Relaxed structures from a DFT study of these cases:
- dicarbonyl(methylcyclopentadienyl)(nitrosyl)molybdenum adsorbed on hydroxylated monoclinic ZrO2(-111), with 4.5 bridging OH per nm²
- the reaction Mo(MeCp)(CO)2(NO) → Mo(MeCp)(CO)(NO)* + CO (Mo(MeCp)(CO)2(NO) = dicarbonyl(methylcyclopentadienyl)(nitrosyl)molybdenum) on hydroxylated monoclinic ZrO2(-111), with 4.5 bridging OH per nm²
- the reaction O-H* + Mo(MeCp)(CO)2(NO) → O-Mo(CO)2(NO)* + MeCpH (Mo(MeCp)(CO)2(NO) = dicarbonyl(methylcyclopentadienyl)(nitrosyl)molybdenum) on hydroxylated monoclinic ZrO2(-111), with 4.5 bridging OH per nm²

They can include metastable forms and reference structures, such as a clean host or a free molecule. Learned potentials proposed many of the starting structures, and made any amorphous part.

A slab (C8H19MoNO81Zr36), relaxed in r2SCAN+rVV10 with the first 45 atoms held:
146
Lattice="11.9703 0 0 -4.9808 11.1149 0 0 0 32.5" pbc="T T F"
H 0.136 2.003 6.001
H 6.455 5.707 6.001
H 0.808 9.414 6
H 7.439 2.71 6.131
H 1.79 6.416 6.131
H -3.862 10.115 6.135
O -0.314 2.757 6.399
O 6.005 6.461 6.4
O 0.357 10.167 6.4
O 7.946 3.331 6.665
O 2.297 7.037 6.664
O -3.355 10.739 6.665
O 10.665 0.424 7.316
O 5.014 4.129 7.315
O -0.636 7.834 7.316
O 4.15 0.677 7.63
O 8.146 0.699 7.563
Zr 9.684 2.355 7.648
O -1.501 4.382 7.631
O 2.496 4.404 7.561
Zr 4.033 6.059 7.648
O -3.154 8.109 7.562
O 4.819 8.087 7.63
Zr -1.617 9.764 7.648
Zr 3.741 2.632 8.046
Zr -1.91 6.337 8.046
Zr 4.411 10.042 8.046
Zr 6.226 0.108 8.101
Zr 0.575 3.813 8.1
Zr 6.894 7.518 8.101
O 1.75 2.014 8.175
O 8.07 5.719 8.178
O 2.42 9.424 8.178
Zr 0.501 0.4 8.405
Zr 6.821 4.106 8.405
Zr 1.17 7.811 8.405
O 5.89 2.14 8.743
O 0.24 5.845 8.743
O 6.559 9.55 8.743
O -0.659 2.231 9.026
O 5.661 5.936 9.027
O 0.01 9.641 9.027
O 8.57 3.07 9.241
O 2.919 6.775 9.241
O -2.731 10.48 9.24
O 3.799 3.019 9.983
O -1.854 6.715 9.992
O 4.468 10.424 9.987
O 6.684 0.192 10.313
O 1.032 3.906 10.32
O 7.357 7.604 10.319
O 0.239 0.312 10.548
O 6.563 4.022 10.547
O 0.913 7.726 10.544
Zr 5.561 2.029 10.838
Zr -0.091 5.74 10.848
Zr 6.234 9.44 10.848
O 4.244 0.462 11.006
O -1.403 4.17 11.021
O 4.916 7.874 11.008
Zr -0.285 2.345 11.183
Zr 6.041 6.045 11.17
Zr 0.384 9.75 11.162
Zr 8.621 3.557 11.269
Zr 2.972 7.262 11.258
Zr -2.685 10.962 11.259
O 9.743 1.725 11.423
O 4.093 5.432 11.422
O -1.56 9.135 11.413
Zr 8.427 0.16 11.578
Zr 2.772 3.867 11.577
Zr -2.874 7.569 11.594
O 1.777 1.875 11.87
O 8.104 5.58 11.889
O 2.447 9.286 11.881
O 7.302 1.992 12.098
O 1.651 5.709 12.118
O -3.998 9.397 12.118
O 4.526 2.869 12.426
O 5.204 10.289 12.442
O -1.095 6.605 12.452
O -0.232 2.825 13.217
O 6.098 6.552 13.188
O 0.444 10.241 13.189
O 9.01 3.653 13.41
O 3.339 7.37 13.397
O -2.304 11.058 13.39
O 8.102 0.056 13.686
O 2.445 3.754 13.676
O -3.197 7.46 13.702
Zr 1.531 1.775 14.006
Zr 7.85 5.476 14.025
Zr 2.202 9.196 14.009
O 0.269 0.16 14.235
O 6.573 3.884 14.184
Zr 7.756 2.089 14.314
Zr 2.12 5.79 14.324
O 0.95 7.602 14.323
Zr -3.541 9.486 14.348
Zr 4.596 3.265 14.358
Zr -1.046 6.962 14.398
Zr 5.269 10.677 14.381
O 4.181 5.216 14.787
Zr 4.979 7.248 14.78
O -1.454 8.929 14.837
Zr -0.685 10.962 14.766
O 5.837 1.499 14.859
O 9.832 1.517 14.851
Zr -1.348 3.529 14.853
O 0.202 5.199 14.864
O 6.502 8.899 14.866
O 3.329 1.766 15.103
O -2.328 5.465 15.116
O 3.988 9.177 15.117
O 0.447 2.497 15.729
O 6.686 6.234 15.75
O 1.081 10.03 15.759
O 8.52 3.134 16.023
O -2.652 10.59 16.032
O 3.046 6.843 16.051
H 1.59 10.728 16.187
H 7.196 6.853 16.286
H 1.868 0.246 16.385
H 0.91 3.059 16.356
H 8.044 3.873 16.417
H 2.643 7.645 16.401
H 0.763 8.465 17.168
O -1.087 4.006 17.309
O -3.441 7.897 17.265
C -2.568 7.389 17.824
N -1.108 5.044 17.877
H -1.376 10.098 17.987
C 0.644 8.115 18.186
H 1.926 6.297 18.308
Mo -1.042 6.595 18.791
C 1.257 6.987 18.803
C -0.887 10.069 18.964
H -0.195 10.914 19.018
C -0.14 8.794 19.172
H -1.647 10.212 19.732
C -2.306 5.926 20.17
C 0.837 6.943 20.159
C -0.026 8.061 20.377
H 1.135 6.218 20.9
O 8.962 5.543 20.993
H -0.512 8.311 21.309

A slab (C8H19MoNO81Zr36), relaxed in r2SCAN+rVV10 with the first 45 atoms held:
146
Lattice="11.9703 0 0 -4.9808 11.1149 0 0 0 32.5" pbc="T T F"
H 0.136 2.003 6.001
H 6.455 5.707 6.001
H 0.808 9.414 6
H 7.439 2.71 6.131
H 1.79 6.416 6.131
H -3.862 10.115 6.135
O -0.314 2.757 6.399
O 6.005 6.461 6.4
O 0.357 10.167 6.4
O 7.946 3.331 6.665
O 2.297 7.037 6.664
O -3.355 10.739 6.665
O 10.665 0.424 7.316
O 5.014 4.129 7.315
O -0.636 7.834 7.316
O 4.15 0.677 7.63
O 8.146 0.699 7.563
Zr 9.684 2.355 7.648
O -1.501 4.382 7.631
O 2.496 4.404 7.561
Zr 4.033 6.059 7.648
O -3.154 8.109 7.562
O 4.819 8.087 7.63
Zr -1.617 9.764 7.648
Zr 3.741 2.632 8.046
Zr -1.91 6.337 8.046
Zr 4.411 10.042 8.046
Zr 6.226 0.108 8.101
Zr 0.575 3.813 8.1
Zr 6.894 7.518 8.101
O 1.75 2.014 8.175
O 8.07 5.719 8.178
O 2.42 9.424 8.178
Zr 0.501 0.4 8.405
Zr 6.821 4.106 8.405
Zr 1.17 7.811 8.405
O 5.89 2.14 8.743
O 0.24 5.845 8.743
O 6.559 9.55 8.743
O -0.659 2.231 9.026
O 5.661 5.936 9.027
O 0.01 9.641 9.027
O 8.57 3.07 9.241
O 2.919 6.775 9.241
O -2.731 10.48 9.24
O 3.789 2.996 9.995
O -1.848 6.723 9.993
O 4.464 10.422 9.979
O 6.675 0.2 10.309
O 1.035 3.893 10.332
O 7.356 7.594 10.31
O 0.249 0.319 10.543
O 6.562 4.019 10.544
O 0.909 7.722 10.543
Zr 5.555 2.031 10.847
Zr 6.234 9.436 10.839
Zr -0.097 5.743 10.868
O 4.243 0.461 11.048
O -1.401 4.174 11.028
O 4.922 7.874 11.032
Zr -0.279 2.336 11.173
Zr 6.041 6.039 11.165
Zr 0.398 9.743 11.151
Zr 8.619 3.56 11.257
Zr 2.971 7.254 11.251
Zr -2.685 10.953 11.282
O 9.735 1.74 11.398
O 4.082 5.423 11.4
O -1.549 9.14 11.443
Zr 8.425 0.171 11.568
Zr 2.772 3.857 11.6
Zr -2.866 7.565 11.587
O 1.776 1.849 11.92
O 8.108 5.585 11.885
O 2.464 9.283 11.852
O 7.298 2 12.11
O 1.653 5.699 12.115
O -4.004 9.394 12.086
O 5.229 10.361 12.405
O 4.549 2.896 12.453
O -1.102 6.608 12.476
O -0.242 2.791 13.206
O 6.076 6.453 13.185
O 0.484 10.248 13.172
O 8.977 3.656 13.392
O 3.342 7.363 13.386
O -2.362 11.035 13.493
O 8.102 0.043 13.666
O 2.429 3.747 13.702
O -3.18 7.465 13.698
Zr 7.83 5.475 14.023
Zr 2.229 9.175 14.004
Zr 1.497 1.759 14.064
O 0.913 7.601 14.226
Zr 7.792 2.089 14.323
O 6.591 3.88 14.335
Zr 2.085 5.788 14.322
Zr 4.585 3.262 14.395
Zr -1.065 7.017 14.449
Zr -3.575 9.427 14.359
Zr 5.244 10.66 14.352
O 0.277 0.141 14.472
O 6.36 8.833 14.572
Zr -0.559 10.994 14.734
O 5.854 1.489 14.833
O 9.828 1.522 14.783
Zr -1.357 3.561 14.79
O 0.168 5.212 14.831
O 4.173 5.207 14.811
Zr 4.954 7.241 14.758
O -1.52 9.063 14.941
O 3.312 1.734 15.103
O -2.335 5.471 15.094
O 3.968 9.192 15.152
O 1.148 9.936 15.7
O 0.369 2.617 15.782
O 6.754 6.371 15.758
O 8.687 3.148 16.041
O 2.959 6.849 16.014
H 7.326 7.074 16.105
H 0.882 3.239 16.308
H 8.235 3.907 16.428
H 2.491 7.596 16.405
O -3.777 9.131 16.44
H 1.604 10.462 16.362
H 7.243 9.193 16.577
O -0.791 7.112 17.034
O -0.862 11.107 17.091
H 5.392 9.521 17.455
C -1.476 7.833 17.637
N -1.622 10.356 17.649
H 6.382 10.988 17.663
H 6.738 7.304 18.204
C 5.898 10.157 18.187
Mo -2.563 9.144 18.574
H 5.116 10.59 18.817
C 7.147 7.993 18.93
C 6.86 9.371 19.022
C -1.113 9.29 19.884
C 8.052 7.646 19.973
C -4.356 9.89 20.112
H 8.425 6.656 20.188
H -4.375 10.912 20.461
O -0.209 9.409 20.585
C -3.672 8.812 20.729
H -3.056 8.879 21.613

A slab (C8H19MoNO81Zr36), relaxed in r2SCAN+rVV10 with the first 45 atoms held:
146
Lattice="11.9703 0 0 -4.9808 11.1149 0 0 0 32.5" pbc="T T F"
H 0.136 2.003 6.001
H 6.455 5.707 6.001
H 0.808 9.414 6
H 7.439 2.71 6.131
H 1.79 6.416 6.131
H -3.862 10.115 6.135
O -0.314 2.757 6.399
O 6.005 6.461 6.4
O 0.357 10.167 6.4
O 7.946 3.331 6.665
O 2.297 7.037 6.664
O -3.355 10.739 6.665
O 10.665 0.424 7.316
O 5.014 4.129 7.315
O -0.636 7.834 7.316
O 4.15 0.677 7.63
O 8.146 0.699 7.563
Zr 9.684 2.355 7.648
O -1.501 4.382 7.631
O 2.496 4.404 7.561
Zr 4.033 6.059 7.648
O -3.154 8.109 7.562
O 4.819 8.087 7.63
Zr -1.617 9.764 7.648
Zr 3.741 2.632 8.046
Zr -1.91 6.337 8.046
Zr 4.411 10.042 8.046
Zr 6.226 0.108 8.101
Zr 0.575 3.813 8.1
Zr 6.894 7.518 8.101
O 1.75 2.014 8.175
O 8.07 5.719 8.178
O 2.42 9.424 8.178
Zr 0.501 0.4 8.405
Zr 6.821 4.106 8.405
Zr 1.17 7.811 8.405
O 5.89 2.14 8.743
O 0.24 5.845 8.743
O 6.559 9.55 8.743
O -0.659 2.231 9.026
O 5.661 5.936 9.027
O 0.01 9.641 9.027
O 8.57 3.07 9.241
O 2.919 6.775 9.241
O -2.731 10.48 9.24
O 3.797 3.008 9.989
O -1.852 6.723 9.985
O 4.466 10.422 9.994
O 6.69 0.196 10.324
O 1.038 3.897 10.314
O 7.351 7.612 10.319
O 0.242 0.316 10.545
O 6.561 4.016 10.546
O 0.911 7.725 10.546
Zr 5.566 2.028 10.844
Zr -0.087 5.734 10.843
Zr 6.223 9.446 10.857
O 4.247 0.464 11.013
O -1.405 4.171 11.002
O 4.912 7.874 11.017
Zr -0.281 2.34 11.166
Zr 6.036 6.046 11.166
Zr 0.389 9.751 11.168
Zr 8.621 3.56 11.257
Zr 2.967 7.256 11.264
Zr -2.682 10.968 11.262
O 9.743 1.729 11.422
O 4.091 5.425 11.415
O -1.559 9.141 11.421
Zr 8.437 0.152 11.603
Zr 2.774 3.86 11.586
Zr -2.878 7.576 11.578
O 1.776 1.872 11.889
O 8.095 5.586 11.872
O 2.446 9.28 11.891
O 7.308 1.992 12.12
O 1.65 5.693 12.11
O -4 9.412 12.116
O 4.544 2.875 12.442
O -1.114 6.591 12.432
O 5.217 10.297 12.466
O -0.209 2.853 13.18
O 6.092 6.532 13.19
O 0.442 10.245 13.196
O 8.997 3.685 13.387
O 3.334 7.35 13.395
O -2.324 11.075 13.403
O 8.088 0.038 13.71
O 2.447 3.744 13.693
O -3.207 7.463 13.679
Zr 1.523 1.791 14.033
Zr 7.842 5.495 14.012
Zr 2.193 9.177 14.027
O 0.27 0.177 14.326
Zr 7.779 2.09 14.309
O 6.595 3.883 14.258
Zr 2.112 5.774 14.336
O 0.937 7.579 14.285
Zr -3.54 9.495 14.33
Zr 4.607 3.255 14.38
Zr -1.056 6.967 14.369
Zr 5.26 10.665 14.436
O 9.824 1.541 14.755
Zr -1.341 3.575 14.759
O 0.172 5.179 14.803
O 4.201 5.208 14.777
Zr 4.965 7.235 14.782
O -1.463 8.927 14.785
O 6.512 8.874 14.84
Zr -0.68 10.947 14.782
O 5.859 1.499 14.905
O 3.333 1.749 15.112
O -2.339 5.492 15.125
O 3.98 9.147 15.12
O 0.318 2.544 15.772
O 6.71 6.261 15.767
O 1.06 9.977 15.772
O 8.656 3.164 16.032
O 3.007 6.804 16.024
O -2.611 10.534 16.056
H -0.041 1.759 16.204
H 7.219 6.911 16.264
H 1.607 10.611 16.252
H 8.202 3.951 16.357
H 1.946 0.185 16.458
H 2.535 7.527 16.452
O 5.581 10.937 16.927
H 6.398 1.721 17.224
N 4.68 10.992 17.708
H -0.139 10.554 17.999
C 6.696 1.596 18.258
H 8.445 2.964 18.432
O 2.1 8.297 18.46
C 2.611 9.315 18.602
Mo 8.339 0.009 18.928
C 7.765 2.277 18.912
H 3.944 0.569 19.012
C -0.152 11.044 18.974
C 6.054 0.751 19.207
H -0.262 10.272 19.735
C 7.799 1.848 20.262
C 4.507 10.349 20.346
C 6.745 0.897 20.441
H 8.48 2.193 21.025
O 5.175 9.94 21.184
H 6.491 0.394 21.362

A slab (C8H19MoNO81Zr36), relaxed in r2SCAN+rVV10 with the first 45 atoms held:
146
Lattice="11.9703 0 0 -4.9808 11.1149 0 0 0 32.5" pbc="T T F"
H 0.136 2.003 6.001
H 6.455 5.707 6.001
H 0.808 9.414 6
H 7.439 2.71 6.131
H 1.79 6.416 6.131
H -3.862 10.115 6.135
O -0.314 2.757 6.399
O 6.005 6.461 6.4
O 0.357 10.167 6.4
O 7.946 3.331 6.665
O 2.297 7.037 6.664
O -3.355 10.739 6.665
O 10.665 0.424 7.316
O 5.014 4.129 7.315
O -0.636 7.834 7.316
O 4.15 0.677 7.63
O 8.146 0.699 7.563
Zr 9.684 2.355 7.648
O -1.501 4.382 7.631
O 2.496 4.404 7.561
Zr 4.033 6.059 7.648
O -3.154 8.109 7.562
O 4.819 8.087 7.63
Zr -1.617 9.764 7.648
Zr 3.741 2.632 8.046
Zr -1.91 6.337 8.046
Zr 4.411 10.042 8.046
Zr 6.226 0.108 8.101
Zr 0.575 3.813 8.1
Zr 6.894 7.518 8.101
O 1.75 2.014 8.175
O 8.07 5.719 8.178
O 2.42 9.424 8.178
Zr 0.501 0.4 8.405
Zr 6.821 4.106 8.405
Zr 1.17 7.811 8.405
O 5.89 2.14 8.743
O 0.24 5.845 8.743
O 6.559 9.55 8.743
O -0.659 2.231 9.026
O 5.661 5.936 9.027
O 0.01 9.641 9.027
O 8.57 3.07 9.241
O 2.919 6.775 9.241
O -2.731 10.48 9.24
O 3.799 3.014 9.987
O -1.854 6.719 9.991
O 4.468 10.426 9.986
O 6.686 0.197 10.319
O 1.032 3.902 10.316
O 7.358 7.603 10.319
O 0.242 0.314 10.546
O 6.564 4.021 10.546
O 0.909 7.726 10.547
Zr 5.564 2.032 10.845
Zr 6.233 9.438 10.841
Zr -0.095 5.741 10.854
O 4.248 0.465 11.009
O -1.407 4.169 11.012
O 4.915 7.873 11.003
Zr -0.282 2.34 11.166
Zr 6.037 6.047 11.168
Zr 0.385 9.753 11.18
Zr 8.62 3.554 11.262
Zr 2.968 7.263 11.257
Zr -2.678 10.969 11.26
O 9.742 1.724 11.421
O 4.093 5.433 11.418
O -1.558 9.137 11.426
Zr 8.424 0.158 11.583
Zr 2.775 3.867 11.578
Zr -2.866 7.563 11.593
O 1.78 1.879 11.873
O 8.096 5.579 11.892
O 2.446 9.287 11.878
O 7.302 1.995 12.115
O 1.653 5.699 12.104
O -3.995 9.402 12.105
O 4.547 2.89 12.439
O 5.201 10.276 12.436
O -1.114 6.585 12.459
O -0.225 2.837 13.19
O 6.093 6.549 13.195
O 0.444 10.252 13.209
O 8.992 3.652 13.398
O 3.346 7.361 13.388
O -2.291 11.086 13.394
O 8.101 0.047 13.689
O 2.449 3.755 13.681
O -3.203 7.462 13.705
Zr 1.53 1.78 14.008
Zr 7.847 5.485 14.022
Zr 2.198 9.185 14.016
O 0.255 0.186 14.192
O 0.931 7.581 14.222
Zr 7.769 2.082 14.331
O 6.592 3.891 14.288
Zr 2.101 5.786 14.316
Zr -3.539 9.506 14.297
Zr 4.601 3.261 14.378
Zr -1.052 6.977 14.421
Zr 5.268 10.671 14.37
O 9.841 1.508 14.806
Zr -1.346 3.54 14.778
O 0.193 5.172 14.837
O 4.186 5.223 14.809
Zr 4.955 7.235 14.782
O -1.476 8.957 14.816
Zr -0.676 10.967 14.82
O 5.844 1.491 14.852
O 6.525 8.917 14.904
O 3.319 1.775 15.11
O -2.329 5.456 15.112
O 4 9.163 15.111
O 1.092 9.925 15.75
O 0.396 2.545 15.769
O 6.728 6.311 15.773
O 8.655 3.13 16.041
O 2.964 6.845 16.024
O -2.769 10.57 16.004
H 7.219 7.075 16.097
H 0.916 3.195 16.255
H 1.577 10.535 16.316
H 1.74 0.221 16.352
H 8.197 3.891 16.418
H 2.496 7.597 16.406
O -0.55 7.187 16.94
O 4.496 0.338 17.442
H 7.076 9.77 17.37
C -0.894 7.95 17.74
N -0.898 10.579 18.124
H 0.383 0.137 18.293
H 8.009 7.39 18.423
C 7.094 10.2 18.372
H 6.076 10.162 18.773
Mo -1.543 9.201 19.096
C 8.333 8.068 19.201
C -3.961 9.448 19.279
C 0.176 8.996 20.043
C -2.872 7.707 20.35
C -3.355 9.949 20.47
H -2.509 6.719 20.588
O 1.163 8.874 20.619
H -3.412 10.97 20.817
C -2.7 8.88 21.133
H -2.168 8.946 22.07

A slab (C8H19MoNO81Zr36), relaxed in r2SCAN+rVV10 with the first 45 atoms held:
146
Lattice="11.9703 0 0 -4.9808 11.1149 0 0 0 32.5" pbc="T T F"
H 0.136 2.003 6.001
H 6.455 5.707 6.001
H 0.808 9.414 6
H 7.439 2.71 6.131
H 1.79 6.416 6.131
H -3.862 10.115 6.135
O -0.314 2.757 6.399
O 6.005 6.461 6.4
O 0.357 10.167 6.4
O 7.946 3.331 6.665
O 2.297 7.037 6.664
O -3.355 10.739 6.665
O 10.665 0.424 7.316
O 5.014 4.129 7.315
O -0.636 7.834 7.316
O 4.15 0.677 7.63
O 8.146 0.699 7.563
Zr 9.684 2.355 7.648
O -1.501 4.382 7.631
O 2.496 4.404 7.561
Zr 4.033 6.059 7.648
O -3.154 8.109 7.562
O 4.819 8.087 7.63
Zr -1.617 9.764 7.648
Zr 3.741 2.632 8.046
Zr -1.91 6.337 8.046
Zr 4.411 10.042 8.046
Zr 6.226 0.108 8.101
Zr 0.575 3.813 8.1
Zr 6.894 7.518 8.101
O 1.75 2.014 8.175
O 8.07 5.719 8.178
O 2.42 9.424 8.178
Zr 0.501 0.4 8.405
Zr 6.821 4.106 8.405
Zr 1.17 7.811 8.405
O 5.89 2.14 8.743
O 0.24 5.845 8.743
O 6.559 9.55 8.743
O -0.659 2.231 9.026
O 5.661 5.936 9.027
O 0.01 9.641 9.027
O 8.57 3.07 9.241
O 2.919 6.775 9.241
O -2.731 10.48 9.24
O 3.797 3.014 9.987
O -1.853 6.716 9.988
O 4.465 10.424 9.986
O 6.684 0.195 10.316
O 1.034 3.901 10.318
O 7.354 7.604 10.317
O 0.241 0.316 10.545
O 6.561 4.022 10.546
O 0.911 7.725 10.545
Zr 5.562 2.03 10.843
Zr -0.089 5.736 10.845
Zr 6.231 9.441 10.843
O 4.246 0.464 11.014
O -1.406 4.17 11.012
O 4.916 7.874 11.015
Zr -0.286 2.341 11.168
Zr 6.038 6.046 11.173
Zr 0.386 9.749 11.168
Zr 8.616 3.56 11.266
Zr 2.969 7.263 11.263
Zr -2.682 10.964 11.262
O 9.74 1.729 11.419
O 4.093 5.432 11.425
O -1.557 9.134 11.419
Zr 8.422 0.163 11.582
Zr 2.774 3.865 11.584
Zr -2.876 7.568 11.585
O 1.777 1.874 11.882
O 8.091 5.582 11.89
O 2.445 9.285 11.886
O 7.3 1.996 12.111
O 1.653 5.7 12.113
O -4 9.404 12.108
O 4.542 2.886 12.437
O -1.107 6.584 12.443
O 5.204 10.3 12.429
O -0.223 2.839 13.195
O 6.094 6.543 13.206
O 0.441 10.248 13.195
O 8.992 3.663 13.4
O 3.352 7.364 13.403
O -2.311 11.062 13.397
O 8.092 0.052 13.685
O 2.448 3.755 13.686
O -3.196 7.46 13.682
Zr 1.522 1.779 14.015
Zr 7.853 5.493 14.039
Zr 2.195 9.196 14.028
O 0.941 7.586 14.245
O 0.268 0.185 14.265
Zr 7.764 2.086 14.336
O 6.593 3.875 14.262
Zr 2.116 5.789 14.325
Zr -3.544 9.488 14.332
Zr 4.608 3.262 14.374
Zr -1.047 6.967 14.383
Zr 5.263 10.674 14.367
O 9.842 1.521 14.784
Zr -1.351 3.537 14.79
O 4.171 5.21 14.843
Zr 4.979 7.264 14.783
O -1.465 8.925 14.807
O 6.485 8.918 14.798
Zr -0.678 10.942 14.78
O 5.838 1.493 14.864
O 0.206 5.2 14.882
O 3.324 1.757 15.107
O -2.314 5.46 15.116
O 3.986 9.184 15.123
O 6.729 6.327 15.708
O 0.399 2.565 15.77
O 1.051 9.956 15.752
O 8.67 3.129 16.042
O 2.998 6.868 16.049
O -2.672 10.55 16.04
H 0.889 3.221 16.279
H 1.823 0.187 16.399
H 2.544 7.634 16.42
H 1.523 10.54 16.357
H 8.256 3.87 16.499
H 6.889 6.023 16.608
H 3.01 2.683 16.991
H 3.337 5.314 17.583
C 3.025 3.132 17.977
O 6.368 0.716 18.073
O 7.348 5.017 18.189
C 3.2 4.509 18.297
H 3.011 0.365 18.508
C 5.896 1.691 18.469
N 6.448 4.344 18.562
Mo 5.058 3.349 19.14
H 1.456 0.79 19.208
C 2.851 2.399 19.195
C 2.535 0.943 19.301
C 3.15 4.633 19.712
H 2.846 0.534 20.262
C 2.94 3.334 20.255
H 3.243 5.549 20.276
C 5.939 3.049 20.89
H 2.859 3.095 21.306
O 6.418 2.896 21.922

A slab (C8H19MoNO81Zr36), relaxed in r2SCAN+rVV10 with the first 45 atoms held:
146
Lattice="11.9703 0 0 -4.9808 11.1149 0 0 0 32.5" pbc="T T F"
H 0.136 2.003 6.001
H 6.455 5.707 6.001
H 0.808 9.414 6
H 7.439 2.71 6.131
H 1.79 6.416 6.131
H -3.862 10.115 6.135
O -0.314 2.757 6.399
O 6.005 6.461 6.4
O 0.357 10.167 6.4
O 7.946 3.331 6.665
O 2.297 7.037 6.664
O -3.355 10.739 6.665
O 10.665 0.424 7.316
O 5.014 4.129 7.315
O -0.636 7.834 7.316
O 4.15 0.677 7.63
O 8.146 0.699 7.563
Zr 9.684 2.355 7.648
O -1.501 4.382 7.631
O 2.496 4.404 7.561
Zr 4.033 6.059 7.648
O -3.154 8.109 7.562
O 4.819 8.087 7.63
Zr -1.617 9.764 7.648
Zr 3.741 2.632 8.046
Zr -1.91 6.337 8.046
Zr 4.411 10.042 8.046
Zr 6.226 0.108 8.101
Zr 0.575 3.813 8.1
Zr 6.894 7.518 8.101
O 1.75 2.014 8.175
O 8.07 5.719 8.178
O 2.42 9.424 8.178
Zr 0.501 0.4 8.405
Zr 6.821 4.106 8.405
Zr 1.17 7.811 8.405
O 5.89 2.14 8.743
O 0.24 5.845 8.743
O 6.559 9.55 8.743
O -0.659 2.231 9.026
O 5.661 5.936 9.027
O 0.01 9.641 9.027
O 8.57 3.07 9.241
O 2.919 6.775 9.241
O -2.731 10.48 9.24
O 3.805 3.013 10.001
O -1.849 6.727 9.979
O 4.466 10.44 9.993
O 6.69 0.21 10.336
O 1.054 3.893 10.316
O 7.341 7.61 10.308
O 0.246 0.323 10.549
O 6.563 4.018 10.544
O 0.911 7.727 10.549
Zr -0.079 5.728 10.839
Zr 5.558 2.044 10.875
Zr 6.206 9.453 10.866
O 4.24 0.466 10.998
O -1.398 4.172 10.97
O 4.903 7.878 11.006
Zr -0.267 2.345 11.165
Zr 8.63 3.572 11.239
Zr 6.032 6.047 11.157
Zr 0.387 9.766 11.162
Zr 2.961 7.259 11.26
Zr -2.681 10.959 11.257
O 9.755 1.741 11.425
O 4.091 5.429 11.417
O -1.553 9.131 11.43
Zr 8.45 0.16 11.604
Zr 2.804 3.847 11.615
Zr -2.888 7.57 11.559
O 1.811 1.864 11.892
O 8.084 5.593 11.86
O 2.432 9.304 11.886
O 7.336 2.006 12.136
O 1.652 5.677 12.111
O -4.02 9.396 12.097
O -1.139 6.554 12.425
O 4.585 2.881 12.496
O 5.188 10.288 12.485
O -0.148 2.903 13.157
O 6.094 6.552 13.184
O 0.428 10.329 13.2
O 9.039 3.738 13.359
O 3.328 7.348 13.367
O -2.347 11.006 13.382
O 8.09 0.076 13.743
O 2.472 3.758 13.745
O -3.219 7.471 13.661
Zr 1.557 1.754 14.011
Zr 7.839 5.504 14.004
Zr 2.188 9.19 14.01
O 0.242 0.191 14.243
O 0.905 7.6 14.155
Zr 7.94 2.129 14.269
O 6.625 3.851 14.251
Zr 2.101 5.815 14.308
Zr -1.069 6.98 14.348
Zr -3.603 9.49 14.308
Zr 4.595 3.361 14.497
Zr 5.242 10.701 14.487
O 9.916 1.619 14.594
Zr -1.271 3.624 14.744
O 4.18 5.283 14.787
Zr 4.96 7.272 14.762
O -1.518 8.914 14.826
Zr -0.745 10.824 14.8
O 0.186 5.239 14.871
O 6.482 8.914 14.884
O 3.423 1.669 14.989
O 3.967 9.115 15.037
O -2.329 5.52 15.105
O 6.074 1.487 15.275
O 0.432 2.578 15.737
O 6.714 6.293 15.739
O 1.025 9.884 15.712
O 8.847 3.207 15.976
O 2.924 6.862 16.011
O -2.733 10.546 16.018
H 0.943 3.164 16.306
H 7.218 6.917 16.274
H 1.52 10.472 16.308
H 1.781 0.163 16.436
H 8.399 3.959 16.381
H 2.465 7.599 16.432
C 5.995 2.009 16.569
O 5.188 2.971 16.637
O 4.618 11.039 16.778
N 8.549 0.409 17.179
H 6.665 4.958 17.79
Mo 7.271 1.256 18.107
C 1.157 10.815 18.491
H 9.145 3.734 18.577
H 5.269 4.499 18.741
C 6.346 4.65 18.786
O 0.537 9.918 18.877
C 8.428 3.137 19.121
C 7.047 3.423 19.258
H 6.552 5.471 19.479
C 8.72 1.94 19.832
H 9.687 1.465 19.898
C 6.479 2.384 20.044
H 5.441 2.318 20.336
C 7.516 1.471 20.413
H 7.404 0.598 21.036
